Relaxed surfaces of U3Cu3Sn4 (I-43d)

Miller indices refer to the conventional cell with roughly a = 9.6 Å. A slab's termination, or an adsorbate's site, needn't be the most stable one. Unless it was free, the lattice is the bulk crystal's, which may come from another functional.

A (100) slab (18 Cu, 24 Sn and 18 U atoms, net moment 1.4 μB), relaxed in r2SCAN with the first 24 atoms held:
60
Lattice="9.5685 0 0 0 9.7063 0 0 0 29.3938" pbc="T T F"
U 7.216 0.007 12.115
Cu 2.435 4.856 12.075
Sn 0.829 0.774 12.506
Sn 4.057 8.929 12.494
U 3.615 2.434 13.294
Cu 8.439 2.429 13.291
U 1.272 7.287 13.28
Cu 6.016 7.282 13.283
Sn 0.829 4.076 14.08
Sn 4.057 5.628 14.068
Cu 2.452 0.002 14.498
U 7.239 4.86 14.458
Sn 6.441 1.65 14.903
Sn 8.014 8.054 14.898
U 0.06 1.192 15.679
Cu 4.844 3.647 15.679
Cu 0.06 6.073 15.679
U 4.844 8.472 15.679
Sn 3.247 1.65 16.454
Sn 1.674 8.054 16.46
Cu 7.236 0.002 16.86
U 2.449 4.86 16.9
Sn 8.858 4.076 17.278
Sn 5.63 5.628 17.29
Sn 5.006 5.03 7.936
Sn 9.427 4.708 7.953
U 6.4 2.385 8.635
Cu 1.096 2.519 8.618
Cu 3.756 7.207 8.627
U 8.004 7.347 8.633
Sn 8.938 0.655 9.149
Sn 5.473 9.074 9.155
Cu 7.225 4.857 9.659
U 2.426 0.039 9.832
Sn 3.302 3.261 9.929
Sn 1.562 6.468 9.933
Cu 4.857 1.277 10.884
U 4.817 6.129 10.939
Cu 0.01 8.459 10.872
U 0.084 3.592 10.959
Sn 6.47 3.254 11.7
Sn 7.995 6.465 11.69
U 6.08 2.424 18.04
Cu 1.26 2.467 18.091
Cu 3.666 7.233 18.099
U 8.447 7.275 18.057
Sn 8.912 0.84 18.888
Sn 5.596 8.843 18.91
U 2.467 9.704 19.113
Cu 7.237 4.871 19.291
Sn 3.238 3.082 19.811
Sn 1.692 6.612 19.828
Cu 4.908 1.215 20.376
U 0.055 3.806 20.362
U 4.832 5.907 20.381
Cu 0.022 8.478 20.391
Sn 6.57 3.125 21.238
Sn 7.818 6.683 21.22
U 7.267 0.065 21.477
Cu 2.448 4.831 21.549

A (211) slab (18 Cu, 24 Sn and 18 U atoms, net moment 0.2 μB), relaxed in r2SCAN with the first 20 atoms held:
60
Lattice="8.3363 0 0 -0.1398 13.6289 0 0 0 26.3228" pbc="T T F"
Sn 2.165 8.068 11.621
Sn 6.263 12.673 11.643
U 7.467 9.511 11.769
U 3.256 11.217 11.796
U 4.738 1.875 12.246
U 0.555 5.272 12.292
Cu 4.692 8.684 12.278
Cu 0.467 12.085 12.256
Cu 1.949 2.712 12.759
Cu 6.108 4.43 12.758
Sn 2.235 0.162 13.536
Sn 6.333 6.976 13.535
Sn 7.746 2.484 13.577
Sn 3.578 4.681 13.576
Cu 0.524 7.855 13.731
Cu 4.626 12.958 13.736
Sn 1.146 10.41 14.239
Sn 5.314 10.422 14.218
U 3.299 7.837 14.702
U 7.409 12.986 14.697
Sn 7.703 1.395 7.685
Sn 3.497 5.688 7.709
U 0.517 4.396 7.996
U 4.712 2.717 8.062
Cu 1.879 1.842 8.372
Cu 6.024 5.275 8.396
U 2.052 8.591 8.504
U 6.202 12.157 8.525
Cu 7.573 9.536 8.928
Cu 3.399 11.191 8.947
Sn 3.599 0.087 9.442
Sn 7.705 7.012 9.457
Sn 5.045 9.25 9.562
Sn 0.857 11.5 9.564
Cu 6.133 1.01 9.87
Cu 1.896 6.103 9.855
Sn 6.813 3.545 10.336
Sn 2.631 3.589 10.313
U 0.633 0.972 10.776
U 4.733 6.134 10.793
Sn 5.024 1.323 15.475
Sn 0.813 5.852 15.494
U 2.023 2.741 15.645
U 6.133 4.424 15.666
U 7.366 8.718 16.109
Cu 7.593 1.937 16.18
Cu 3.382 5.243 16.189
U 3.176 12.139 16.157
Cu 4.516 9.51 16.836
Cu 0.335 11.315 16.82
Sn 1.967 9.342 17.373
Sn 6.123 11.512 17.377
Sn 0.851 0.212 17.479
Cu 7.483 6.163 17.548
Sn 4.979 7.001 17.466
Cu 3.365 1.074 17.571
Sn 8.216 3.598 18.215
Sn 3.956 3.633 18.301
U 6.152 1.117 18.424
U 1.961 6.114 18.428

A (110) slab (12 Cu, 16 Sn and 12 U atoms, net moment 0.2 μB), relaxed in r2SCAN with the first 18 atoms held:
40
Lattice="8.3167 0 0 2.832 7.8405 0 0 0 29.0604" pbc="T T F"
U 6.405 4.47 11.947
Cu 6.434 7.41 11.975
Sn 3.895 6.583 12.21
U 6.38 0.093 12.824
Cu 3.66 3.98 12.818
Sn 9.449 4.651 13.42
U 2.246 1.54 13.651
Cu 7.818 2.539 13.656
Sn 5.29 2.73 14.536
Sn 6.726 6.643 14.524
U 3.719 5.486 15.357
Cu 9.253 6.462 15.374
Sn 8.053 0.723 15.617
Cu 2.276 0.11 16.22
U 7.878 4 16.221
Sn 2.568 2.705 16.814
U 5.054 0.589 17.095
Cu 5.095 3.533 17.078
Sn 9.162 2.377 8.021
Cu 3.375 2.489 8.567
U 6.18 1.552 8.672
Sn 5.046 4.505 8.776
Cu 7.584 4.09 9.248
U 5.049 7.725 9.469
Sn 8.034 6.58 9.893
U 2.162 4.492 10.287
Cu 10.54 7.454 10.269
Sn 8.419 2.057 11.034
Sn 4.227 2.038 11.114
Sn 5.723 5.996 17.905
Sn 9.922 5.979 17.988
U 0.844 0.592 18.714
Cu 9.206 3.537 18.77
Sn 6.697 2.684 19.144
U 3.716 3.847 19.564
Cu 6.298 0.196 19.786
Sn 3.77 0.636 20.256
U 7.727 5.501 20.339
Cu 4.917 6.467 20.471
Sn 2.389 6.356 21.014

A (310) slab (24 Cu, 32 Sn and 24 U atoms, net moment 1.4 μB), relaxed in r2SCAN with the first 32 atoms held:
80
Lattice="9.5685 0 0 4.7672 15.3253 0 0 0 27.2918" pbc="T T F"
U 11.983 11.217 11.644
U 4.81 15.03 11.612
Sn 1.639 2.686 11.776
Sn 5.597 5.249 11.75
Sn 8.824 10.354 11.759
U 6.039 8.549 11.993
Cu 10.783 8.543 11.994
Sn 8.825 6.726 12.223
Sn 11.208 14.389 12.223
Sn 5.596 11.824 12.255
U 4.827 2.009 12.37
U 2.438 5.875 12.355
Cu 2.435 0.511 13.12
Cu 9.611 4.341 13.136
Sn 8.014 2.202 13.249
U 8.382 13.155 13.522
Cu 13.206 13.151 13.517
Sn 3.213 8.772 13.77
Cu 4.827 6.647 13.893
Cu 7.219 10.469 13.907
U 9.611 8.925 14.642
U 7.216 5.113 14.674
Sn 4.057 4.25 14.789
Sn 11.208 11.907 14.806
Sn 5.597 14.47 14.78
U 1.272 2.444 15.023
Cu 6.016 2.439 15.024
Sn 4.057 0.622 15.254
Sn 10.397 5.72 15.285
Sn 6.441 8.285 15.253
U 4.827 11.231 15.4
U 12.006 15.096 15.385
Sn 7.338 4.885 7.705
Cu 2.372 7.396 7.943
Cu 9.494 3.487 7.956
Sn 8.838 1.08 8.635
Sn 10.593 11.453 8.622
U 2.408 1.941 8.799
U 4.701 5.987 8.78
Sn 6.461 8.795 8.756
Sn 11.158 5.149 9.003
Sn 13.477 12.63 9.029
Cu 5.79 14.49 8.99
Sn 5.582 2.631 9.088
U 10.894 14.675 9.057
U 9.581 8.147 9.417
U 7.252 11.857 9.365
Cu 7.2 6.551 10.014
Cu 4.86 10.446 10.077
Sn 3.2 8.464 10.168
Cu 3.614 3.939 10.451
U 8.42 3.929 10.537
Sn 7.955 14.772 10.643
Cu 7.224 1.283 10.817
Cu 9.641 12.728 10.806
Cu 12.001 9.673 16.204
Cu 9.661 13.593 16.219
Sn 8.047 11.478 16.355
U 3.647 7.011 16.504
Cu 8.414 7.025 16.574
Sn 8.009 2.653 16.69
Cu 9.623 0.546 16.911
Cu 2.413 4.396 17.056
U 4.826 2.889 17.602
U 7.219 14.406 17.569
Sn 6.378 5.821 18.028
Sn 10.395 8.332 17.957
Cu 5.972 11.698 17.997
U 10.973 11.657 17.973
Sn 13.664 13.464 17.97
U 7.238 9.001 18.246
U 9.487 5.037 18.308
Sn 4.125 9.863 18.339
Sn 1.596 2.209 18.462
Sn 10.39 14.819 18.516
Cu 7.199 3.546 19.063
Cu 4.72 7.474 19.088
Cu 3.659 0.907 19.375
U 8.329 0.882 19.378
Sn 2.588 6.048 19.363

A (321) slab (24 Cu, 32 Sn and 24 U atoms, net moment 0.1 μB), relaxed in r2SCAN with the first 35 atoms held:
80
Lattice="8.3363 0 0 -2.9652 20.7746 0 0 0 25.3438" pbc="T T F"
Sn 4.85 19.879 10.828
Cu 4.635 14.405 10.937
U 3.24 17.006 10.96
U 4.782 0.494 11.245
U 6.125 5.687 11.245
Sn 4.92 11.754 11.22
Sn -0.197 8.316 11.256
Sn 3.971 8.301 11.275
Cu -0.885 10.898 11.259
Cu 0.458 16.092 11.259
U 0.57 2.164 11.593
Cu -0.959 20.36 11.589
Sn 3.577 3.623 11.716
Sn 2.095 14.026 11.698
Sn -2.073 16.185 12.111
Cu 6.117 2.93 12.208
U 1.898 10.744 12.209
Sn 0.682 18.446 12.502
U 1.913 6.289 12.841
Cu 3.209 19.273 12.86
Sn -0.661 12.49 13.393
Cu -0.876 7.015 13.503
U 6.066 9.617 13.526
Sn 2.628 0.927 13.822
Sn 6.797 0.911 13.84
Cu 1.94 3.509 13.825
Sn -0.591 4.364 13.785
Cu 3.283 8.703 13.825
U 4.642 13.879 13.81
U -2.351 19.073 13.81
Cu 1.867 12.971 14.155
U 0.43 15.549 14.158
Sn 4.92 6.637 14.264
Sn 3.438 17.009 14.282
Sn 0.752 8.796 14.676
U 7.515 0.136 7.947
Cu 0.503 13.47 7.904
Sn 4.866 6.606 8.26
Cu 4.734 0.772 8.439
Sn 2.064 18.896 8.412
U 3.452 3.614 8.564
Sn 1.168 15.908 8.632
Sn 5.431 15.646 8.666
Cu 4.609 18.131 8.705
Cu 0.613 2.626 8.775
U 3.201 13.214 8.84
U 1.882 7.931 8.894
Sn 0.634 11.01 8.909
Sn 2.209 0.56 8.953
Cu -0.959 6.932 9.015
U 6.015 9.524 9.152
Sn 6.413 2.797 9.415
Cu 3.21 10.408 9.608
U -0.929 18.138 9.694
Sn 0.765 5.042 9.768
Cu 3.293 5.874 10.32
U -0.904 13.693 10.35
U 4.681 3.412 14.691
Cu -2.316 16.222 14.826
Sn 3.521 11.06 15.228
U 1.702 19.576 15.368
Cu 6.047 11.82 15.502
U 0.496 2.217 15.939
Sn 2.129 5.07 16.125
U -0.815 6.533 16.334
U 0.457 11.68 16.3
Cu -1.221 20.202 16.334
Sn 2.705 14.304 16.418
Cu 1.828 16.8 16.422
Sn -0.655 17.666 16.417
Cu 5.946 1.383 16.463
U 3.344 8.131 16.621
Cu 4.688 5.489 16.657
Sn 6.088 14.174 16.68
Sn 4.56 20.131 16.742
Sn 3.398 1.372 16.844
Sn 6.281 9.592 16.923
U 4.686 16.927 17.188
Sn 6.509 3.768 17.347
Cu 0.501 9.004 17.283

A (321) slab (24 Cu, 32 Sn and 24 U atoms, net moment 0.1 μB), relaxed in r2SCAN with the first 36 atoms held:
80
Lattice="8.3363 0 0 -2.9652 20.7746 0 0 0 25.7011" pbc="T T F"
Cu 4.635 14.405 10.937
U 3.24 17.006 10.96
U 4.782 0.494 11.245
U 6.125 5.687 11.245
Sn 4.92 11.754 11.22
Sn -0.197 8.316 11.256
Sn 3.971 8.301 11.275
Cu -0.885 10.898 11.259
Cu 0.458 16.092 11.259
U 0.57 2.164 11.593
Cu -0.959 20.36 11.589
Sn 3.577 3.623 11.716
Sn 2.095 14.026 11.698
Sn -2.073 16.185 12.111
Cu 6.117 2.93 12.208
U 1.898 10.744 12.209
Sn 0.682 18.446 12.502
U 1.913 6.289 12.841
Cu 3.209 19.273 12.86
Sn -0.661 12.49 13.393
Cu -0.876 7.015 13.503
U 6.066 9.617 13.526
Sn 2.628 0.927 13.822
Sn 6.797 0.911 13.84
Cu 1.94 3.509 13.825
Sn -0.591 4.364 13.785
Cu 3.283 8.703 13.825
U 4.642 13.879 13.81
U -2.351 19.073 13.81
Cu 1.867 12.971 14.155
U 0.43 15.549 14.158
Sn 4.92 6.637 14.264
Sn 3.438 17.009 14.282
Sn 0.752 8.796 14.676
U 4.723 3.355 14.775
Cu 5.977 16.315 14.774
U 7.495 0.121 8
Sn 4.862 6.622 8.28
Cu 4.708 0.745 8.446
Sn 2.042 18.86 8.423
U 3.446 3.608 8.571
Sn 1.175 15.925 8.615
Sn 5.336 15.654 8.685
Cu 4.588 18.147 8.742
Cu 0.602 2.625 8.775
U 1.875 7.931 8.899
U 3.094 13.197 8.862
Sn 2.191 0.554 8.953
Cu -0.955 6.929 9.017
Sn 0.681 11.017 8.986
U 6.048 9.525 9.158
Sn 6.401 2.786 9.419
Cu 3.24 10.377 9.627
U -0.951 18.122 9.69
Sn 0.763 5.038 9.76
U -0.844 13.704 10.245
Cu 3.286 5.871 10.328
Sn 4.856 19.859 10.9
Sn 3.516 11.063 15.208
U 1.693 19.574 15.364
Cu 6.046 11.815 15.501
U 0.442 2.182 15.947
Sn 2.231 5.056 16.12
U -0.81 6.53 16.322
U 0.46 11.683 16.306
Sn 2.706 14.305 16.413
Cu 1.832 16.803 16.42
Sn -0.656 17.646 16.423
Cu -1.247 20.167 16.364
Cu 5.915 1.342 16.528
U 3.321 8.133 16.627
Sn 6.15 14.208 16.631
Cu 4.781 5.544 16.66
Sn 4.539 20.095 16.771
Sn 3.343 1.335 16.871
Sn 6.286 9.586 16.935
U 4.687 16.917 17.194
Cu 0.498 8.99 17.272
Sn 6.371 3.715 17.521
Cu 0.474 4.364 17.846

A (211) slab (18 Cu, 24 Sn and 18 U atoms, net moment 0.4 μB), relaxed in r2SCAN with the first 26 atoms held:
60
Lattice="8.3363 0 0 -0.1398 13.6289 0 0 0 27.1478" pbc="T T F"
Sn 5.06 0.081 11.421
Sn 0.822 6.896 11.421
Sn 2.235 2.403 11.463
Sn 6.403 4.601 11.462
Cu 3.349 7.774 11.616
Cu 7.451 12.878 11.621
Sn 3.971 10.329 12.125
Sn 8.139 10.341 12.104
U 6.125 7.757 12.587
U 1.898 12.905 12.583
Sn 7.815 1.214 13.417
Sn 3.577 5.819 13.439
U 4.782 2.656 13.565
U 0.57 4.362 13.592
U 1.913 8.649 14.042
Cu 2.006 1.829 14.074
Cu 6.117 5.23 14.052
U 6.066 12.046 14.088
Cu 7.46 9.486 14.555
Cu 3.283 11.204 14.554
Sn 3.647 0.121 15.332
Sn 7.746 6.936 15.332
Sn 4.92 9.258 15.374
Sn 0.752 11.456 15.372
Cu 6.175 1 15.527
Cu 1.94 6.103 15.532
Cu 4.73 5.84 7.914
Sn 5.386 3.344 8.123
Sn 1.458 3.576 8.256
U 3.238 0.973 8.842
U 7.471 5.894 8.777
Sn 4.878 8.07 9.31
Sn 0.664 12.547 9.392
U 1.897 9.497 9.829
U 6.053 11.096 9.823
U 7.634 1.808 10.087
Cu 7.449 8.529 10.087
Cu 3.243 12.023 10.125
U 3.429 5.194 10.293
Cu 4.809 2.612 10.641
Cu 0.616 4.366 10.677
Sn 6.758 3.514 16.056
Sn 2.598 3.575 16.068
U 0.563 0.905 16.416
U 4.715 6.157 16.457
U 7.508 9.539 17.421
U 3.332 11.195 17.432
Sn 2.223 8.072 17.519
Sn 6.27 12.714 17.649
U 4.664 1.825 17.81
U 0.436 5.244 17.855
Cu 4.776 8.635 17.947
Cu 0.521 12.107 17.936
Cu 1.745 2.546 18.6
Cu 5.886 4.469 18.619
Sn 7.532 2.431 18.94
Sn 2.406 0.063 18.994
Sn 3.316 4.591 18.955
Sn 6.362 6.99 19.119
Cu 0.457 7.726 19.34

A (332) slab (30 Cu, 40 Sn and 30 U atoms, net moment 0.8 μB), relaxed in r2SCAN with the first 36 atoms held:
100
Lattice="13.6297 0 0 -0.0616 15.9037 0 0 0 25.6248" pbc="T T F"
U 1.857 3.874 11.045
Cu 8.666 3.91 11.061
Cu 5.222 11.832 11.053
U 12.038 11.866 11.075
U 11.214 2.445 11.335
U 2.662 10.407 11.298
Sn 6.942 5.942 11.357
Sn 6.911 13.894 11.357
Sn 8.077 1.381 11.735
U 12.94 7.504 11.81
Sn 5.836 9.324 11.765
U 0.946 15.463 11.811
Cu 12.941 4.608 12.341
Cu 0.992 12.569 12.33
Sn 10.397 5.422 12.436
Sn 3.54 13.384 12.454
Sn 4.675 3.543 12.76
Sn 9.262 11.476 12.772
Cu 2.723 1.705 12.859
Cu 11.225 9.664 12.853
U 5.297 0.285 13.125
Cu 12.11 0.251 13.103
Cu 1.863 8.233 13.111
U 8.683 8.197 13.095
U 9.489 14.729 13.348
Sn 0.17 2.313 13.407
U 4.411 6.768 13.385
Sn 0.139 10.265 13.407
Sn 1.274 5.704 13.785
Sn 12.663 13.647 13.815
U 7.834 3.882 13.861
U 6.137 11.827 13.86
Cu 7.88 0.988 14.38
Cu 6.138 8.93 14.391
Sn 10.428 1.803 14.504
Sn 3.595 9.745 14.486
U 12.718 14.763 8.03
U 1.135 6.813 8.055
Cu 1.257 3.886 8.348
Sn 3.677 4.86 8.263
Sn 10.205 12.779 8.274
Cu 12.623 11.824 8.363
Sn 4.749 10.745 8.644
Sn 9.13 2.778 8.659
Cu 11.179 1.137 8.804
Cu 2.749 9.057 8.814
Sn 0.145 1.671 9.131
Cu 12.149 7.543 9.115
U 5.23 7.567 9.12
Cu 1.704 15.5 9.11
U 8.641 15.506 9.117
Sn 0.127 9.625 9.153
U 9.59 5.997 9.387
U 4.292 13.945 9.394
Sn 12.668 4.902 9.573
Sn 1.201 12.867 9.573
U 6.109 3.14 9.815
U 7.785 11.09 9.832
Cu 6.111 0.25 10.243
Sn 3.588 1.092 10.295
Cu 7.821 8.204 10.25
Sn 10.341 9.076 10.265
Cu 4.428 5.317 10.792
Sn 2.49 7.15 10.808
Cu 9.454 13.269 10.81
Sn 11.392 15.109 10.789
Sn 11.432 7.822 14.802
Sn 2.483 15.778 14.815
U 12.046 4.542 15.032
Cu 9.472 5.97 14.954
U 1.919 12.475 15.025
Cu 4.464 13.927 14.954
U 2.718 3.159 15.332
Cu 5.213 4.626 15.253
U 11.193 11.11 15.331
Cu 8.711 12.629 15.275
Sn 6.892 6.595 15.526
Sn 7.003 14.585 15.519
U 0.948 8.164 15.846
U 13.032 0.248 15.87
Sn 6.019 2.265 16.09
Sn 7.955 10.26 16.078
Sn 3.386 6.132 16.476
Cu 13.067 13.267 16.547
Sn 10.553 14.091 16.463
Cu 0.865 5.317 16.589
Cu 11.284 2.472 16.912
Cu 2.68 10.389 16.874
U 8.785 0.965 17.051
U 5.23 8.92 17.067
Cu 1.944 1.017 17.22
U 9.308 7.634 17.243
Cu 12.035 8.973 17.206
Sn 0.132 10.892 17.215
Sn 0.195 2.932 17.279
Sn 9.625 4.499 17.314
Sn 4.34 12.418 17.296
U 4.58 15.561 17.269
Sn 12.285 6.421 17.583
Sn 1.613 14.356 17.578

A (110) slab (12 Cu, 16 Sn and 12 U atoms, net moment 0.2 μB), relaxed in r2SCAN with the first 18 atoms held:
40
Lattice="8.3167 0 0 2.832 7.8405 0 0 0 29.0484" pbc="T T F"
U 3.719 5.486 11.969
Cu 9.253 6.462 11.986
Sn 8.053 0.723 12.229
Cu 2.276 0.11 12.832
U 7.878 4 12.833
Sn 2.568 2.705 13.426
U 5.054 0.589 13.707
Cu 5.095 3.533 13.69
Sn 5.774 5.978 14.524
Sn 9.933 5.978 14.524
U 0.92 0.592 15.373
Cu 9.266 3.532 15.401
Sn 6.727 2.705 15.636
Cu 6.492 0.102 16.245
U 3.728 4.056 16.25
Sn 3.964 0.772 16.846
U 7.91 5.502 17.077
Cu 5.166 6.502 17.083
Sn 4.71 2.173 8.034
Cu 6.585 7.674 8.597
U 6.49 4.706 8.714
Sn 4.111 6.789 8.806
Cu 3.657 4.245 9.267
U 6.571 0.036 9.493
Sn 9.479 4.674 9.904
U 2.28 1.658 10.315
Cu 7.804 2.612 10.285
Sn 5.27 2.764 11.062
Sn 6.719 6.715 11.139
Sn 2.631 6.744 17.936
Sn 1.214 2.794 18.012
U 6.556 1.667 18.751
Cu 3.75 2.614 18.802
Sn 5.421 4.682 19.14
U 2.519 0.046 19.573
Cu 7.911 4.256 19.806
Sn 8.374 6.782 20.262
U 2.459 4.715 20.376
Cu 10.832 7.681 20.488
Sn 8.973 2.186 21.027

A (210) slab (30 Cu, 40 Sn and 30 U atoms, net moment 0.3 μB), relaxed in r2SCAN with the first 40 atoms held:
100
Lattice="9.5685 0 0 -0.0341 21.6426 0 0 0 26.6862" pbc="T T F"
Sn 6.407 18.881 11.432
Sn 1.639 0.888 11.495
Sn 5.597 3.428 11.829
U 4.827 0.135 11.989
Cu 0.026 10.981 12.001
Sn 7.98 13.103 12.177
U 2.438 3.964 12.516
Sn 8.825 4.825 12.505
Cu 1.215 6.656 12.532
U 6.039 6.662 12.531
Cu 2.418 14.764 12.549
U 3.581 17.477 12.544
Cu 8.405 17.474 12.539
Cu 2.401 20.188 12.522
Sn 8.824 8.482 12.553
U 2.415 9.353 12.56
Sn 8.014 0.202 12.887
Cu 0.043 2.336 13.074
U 4.81 13.132 13.062
Sn 5.596 9.869 13.249
Sn 1.64 12.413 13.577
Sn 6.406 16.062 13.641
Sn 0.795 18.603 13.975
Cu 4.827 4.513 14.147
U 0.026 15.309 14.134
Sn 3.213 6.635 14.322
U 1.272 0.194 14.677
Cu 6.016 0.188 14.678
Sn 4.057 2.014 14.698
U 7.216 2.885 14.705
Cu 7.219 8.296 14.695
Cu 3.638 11.006 14.685
U 8.382 11.009 14.69
Cu 7.202 13.72 14.667
U 7.205 19.139 14.661
Sn 4.023 20 14.65
Sn 3.213 15.376 15.032
U 0.043 6.664 15.207
Cu 4.81 17.511 15.22
Sn 0.829 3.401 15.395
Sn 7.281 3.644 7.756
Cu 9.458 2.283 7.854
Sn 8.712 17.587 8.092
Sn 8.754 21.453 8.156
Cu 0.904 19.487 8.317
U 6.207 19.566 8.345
U 2.36 0.656 8.431
Cu 2.397 6.148 8.374
U 3.598 8.774 8.422
U 2.253 16.88 8.468
Sn 5.567 1.202 8.803
Sn 8.112 13.019 8.95
Cu 9.518 15.189 8.856
U 4.667 4.615 8.967
Sn 1.571 3.765 9.111
Sn 6.434 7.406 9.223
Sn 0.846 9.945 9.594
Cu 4.783 17.485 9.819
U 9.538 6.662 9.891
Sn 3.169 19.589 9.891
Cu 7.176 4.996 10.261
Sn 4.035 11.248 10.338
Cu 5.888 13.093 10.268
Sn 4.045 14.943 10.312
Cu 3.609 2.322 10.362
U 7.239 10.342 10.432
U 7.176 15.852 10.427
Cu 7.176 21.299 10.365
U 8.41 2.313 10.457
U 1.358 13.088 10.466
Sn 3.182 6.705 10.853
Cu 4.832 8.777 10.953
U 0.015 19.645 10.979
Sn 0.781 16.339 11.159
Sn 6.43 5.978 15.812
Sn 1.642 9.556 16.018
U 4.714 8.765 16.13
Sn 5.597 12.075 16.265
Sn 8.018 0.095 16.422
Cu 0.072 19.735 16.388
U 2.401 12.708 16.629
U 6.146 15.34 16.716
U 2.406 18.102 16.72
Cu 2.43 1.754 16.825
U 3.767 4.41 16.791
Cu 1.021 15.462 16.798
Cu 2.331 7.116 16.852
Sn 8.832 13.515 16.87
Cu 8.258 4.497 16.968
Sn 8.733 17.346 16.994
U 4.874 0.206 17.262
Sn 7.409 9.521 17.321
Cu 9.505 11.038 17.255
Sn 5.77 18.431 17.598
Sn 0.955 5.249 18.032
Sn 1.658 21.107 18.046
Sn 6.435 2.981 18.111
U 0.002 2.237 18.286
Cu 3.768 19.652 18.705
Cu 7.28 0.623 18.861

A (310) slab (24 Cu, 32 Sn and 24 U atoms, net moment 0.3 μB), relaxed in r2SCAN with the first 32 atoms held:
80
Lattice="9.5685 0 0 4.7672 15.3253 0 0 0 27.5358" pbc="T T F"
U 7.182 8.1 11.893
U 9.577 11.912 11.861
Sn 0.795 2.131 11.999
Sn 4.023 7.237 12.008
Sn 11.174 14.894 12.024
Cu 5.982 5.426 12.243
U 10.806 5.431 12.241
Sn 4.023 3.609 12.472
Sn 10.363 8.707 12.503
Sn 6.407 11.272 12.472
U 7.205 2.758 12.604
U 4.793 14.218 12.618
Cu 4.81 1.224 13.384
Cu 11.969 12.719 13.368
Sn 7.98 14.41 13.498
U 3.581 10.037 13.77
Cu 8.405 10.034 13.766
Sn 7.98 5.655 14.019
Cu 9.594 3.53 14.142
Cu 2.418 7.352 14.155
U 2.415 1.996 14.923
U 4.81 5.808 14.891
Sn 8.824 1.133 15.038
Sn 10.364 11.353 15.029
Sn 6.406 8.79 15.054
Cu 5.982 14.647 15.273
U 10.806 14.653 15.271
Sn 5.596 2.603 15.533
Sn 1.64 5.168 15.502
Sn 4.023 12.83 15.502
U 9.594 8.114 15.648
U 7.205 11.979 15.634
Sn 2.471 1.723 7.948
U 8.323 6.92 7.902
Cu 4.649 0.365 8.227
Cu 7.135 4.306 8.226
Sn 5.584 8.287 8.85
Sn 11.184 5.695 8.875
Sn 8.774 13.255 8.876
U 9.426 2.889 9.007
U 11.908 14.199 9.044
Sn 6.317 2.045 9.261
Sn 8.775 9.695 9.294
U 6.061 11.526 9.296
Cu 10.677 11.463 9.277
Sn 5.519 14.817 9.324
U 4.738 5.073 9.65
U 11.997 8.762 9.649
Cu 2.376 3.446 10.225
Cu 9.577 7.33 10.38
Sn 7.958 5.229 10.586
Cu 8.376 0.826 10.703
U 3.607 0.792 10.793
Sn 12.76 11.694 10.922
Cu 4.835 9.607 11.076
Cu 7.167 13.483 11.064
Cu 7.19 6.587 16.457
Cu 4.845 10.475 16.466
Sn 3.19 8.404 16.633
Cu 3.596 3.897 16.837
U 8.354 3.924 16.783
Sn 8.033 14.828 17.051
Cu 7.248 1.212 17.199
Cu 9.619 12.793 17.202
U 11.977 11.315 17.847
U 4.877 15.047 17.832
Sn 5.507 5.335 18.17
U 6.149 8.571 18.223
Sn 8.737 10.553 18.211
Cu 10.593 8.695 18.277
Sn 1.603 2.713 18.419
U 2.361 5.952 18.478
U 4.929 2.067 18.604
Sn 8.822 6.807 18.641
Sn 5.748 11.789 18.656
Sn 11.143 14.432 18.665
Cu 2.56 0.512 19.317
Cu 9.434 4.436 19.423
Sn 8.266 2.072 19.523
Cu 13.272 13.169 19.591
